Relaxed surfaces of In4AsP3 (P-43m)

Miller indices refer to the conventional cell with roughly a = 6.0 Å. A slab's termination, or an adsorbate's site, needn't be the most stable one. Unless it was free, the lattice is the bulk crystal's, which may come from another functional.

A (311) slab (6 As, 24 In and 18 P atoms), relaxed in r2SCAN+rVV10 with the first 16 atoms held:
48
Lattice="8.3924 0 0 4.1962 13.9172 0 0 0 23.7682" pbc="T T F"
P 2.098 5.693 10.749
P 6.294 5.693 10.749
P 4.196 12.652 10.749
As 8.392 12.652 10.749
In 8.392 1.246 11.23
In 4.196 1.304 11.203
In 6.327 8.214 11.175
In 10.458 8.214 11.175
P 2.098 1.898 12.538
P 6.294 1.898 12.538
As 4.196 8.856 12.538
P 8.392 8.856 12.538
In 2.13 4.418 12.964
In 6.262 4.418 12.964
In 4.196 11.426 12.992
In 8.392 11.367 13.02
As 5.189 6.225 6.972
P 7.552 6.28 7.095
P 7.282 13.19 7.061
P 9.514 13.179 7.082
In 6.12 1.44 8.029
In 2.275 1.45 8.005
In 4.314 8.443 8.009
In 8.266 8.491 8.017
As 8.397 2.474 8.805
P 10.496 9.426 8.823
P 4.191 2.714 9.009
P 6.275 9.662 8.996
In 8.34 5.163 9.344
In 10.466 12.051 9.307
In 6.304 12.198 9.324
In 4.245 5.257 9.356
P 4.176 5.137 14.275
As 8.423 5.053 14.333
P 10.511 12.026 14.296
P 6.266 12.108 14.277
In 6.258 0.598 14.873
In 2.051 0.744 14.873
In 8.377 7.607 14.899
In 4.186 7.681 14.947
In 4.82 3.466 16.074
In 6.933 10.434 16.061
In 9.778 10.398 16.12
In 7.644 3.357 16.183
P 8.367 0.993 16.289
P 10.485 8.035 16.324
P 6.276 8.062 16.321
As 4.127 1.026 16.423

A (310) slab (6 As, 24 In and 18 P atoms), relaxed in r2SCAN+rVV10 with the first 16 atoms held:
48
Lattice="5.9343 0 0 0 18.7659 0 0 0 24.7047" pbc="T T F"
In 1.506 4.706 10.923
P 0 0 10.952
As 0 9.383 10.952
In 1.506 14.06 10.981
In 4.428 1.848 11.876
P 2.967 6.568 11.89
In 4.428 11.289 11.905
P 2.967 15.951 11.89
As 0 3.753 12.829
P 0 13.136 12.829
In 1.506 17.842 12.8
In 1.506 8.43 12.858
P 2.967 0.938 13.767
In 4.428 5.659 13.782
P 2.967 10.321 13.767
In 4.428 14.984 13.753
In 5.633 7.563 6.516
In 1.264 17.104 6.69
As 5.204 1.049 7.287
P 5.296 10.484 7.417
P 3.679 9.006 7.976
P 3.502 18.315 8.056
In 4.81 3.381 8.559
In 4.839 12.739 8.576
P 0.058 5.601 8.907
As 0.176 15.02 8.853
In 1.54 10.213 8.983
In 1.471 0.865 9.073
P 2.855 2.792 10.033
In 4.463 7.434 9.98
P 2.871 12.166 10.034
In 4.488 16.852 9.989
P 5.814 7.546 14.685
In 1.482 12.201 14.73
As 5.804 16.94 14.699
In 1.549 2.825 14.755
In 4.439 0.183 15.733
In 4.454 9.479 15.688
P 3.039 4.706 15.81
P 3.027 14.086 15.759
In 1.826 6.9 16.13
In 1.908 16.332 16.149
P 0.702 1.316 16.755
As 0.672 10.73 16.884
P 2.379 9.095 17.317
P 2.316 18.607 17.314
In 3.177 12.107 17.976
In 2.634 2.808 18.224

A (211) slab (5 As, 20 In and 15 P atoms), relaxed in r2SCAN+rVV10 with the first 16 atoms held:
40
Lattice="8.3924 0 0 0 10.2785 0 0 0 25.2981" pbc="T T F"
As 0 6.852 10.823
P 4.196 6.852 10.823
In 0 9.462 10.823
In 4.196 9.409 10.86
P 2.098 0 12.034
P 6.294 0 12.034
In 2.066 2.556 12.015
In 6.327 2.556 12.015
P 0 3.426 13.245
As 4.196 3.426 13.245
In 4.196 6.035 13.245
In 0 5.983 13.283
In 2.13 9.409 14.438
In 6.262 9.409 14.438
P 2.098 6.852 14.457
P 6.294 6.852 14.457
P 3.079 6.65 7.181
P 5.313 6.65 7.181
In 0 2.683 7.529
In 2.147 8.891 7.794
In 6.245 8.891 7.794
P 0 10.129 8.305
As 4.196 0.145 8.363
In 4.196 2.678 9.056
P 1.889 3.378 9.562
P 6.504 3.378 9.562
In 2.193 5.927 9.577
In 6.199 5.927 9.577
As 0 0.201 15.616
P 4.196 0.173 15.57
In 4.196 2.871 15.844
In 0 2.961 15.792
In 2.094 5.859 16.904
In 6.298 5.859 16.904
P 2.091 3.353 17.151
P 6.301 3.353 17.151
In 0 8.656 17.319
In 4.196 8.747 17.291
P 0 6.543 18.355
As 4.196 6.619 18.481
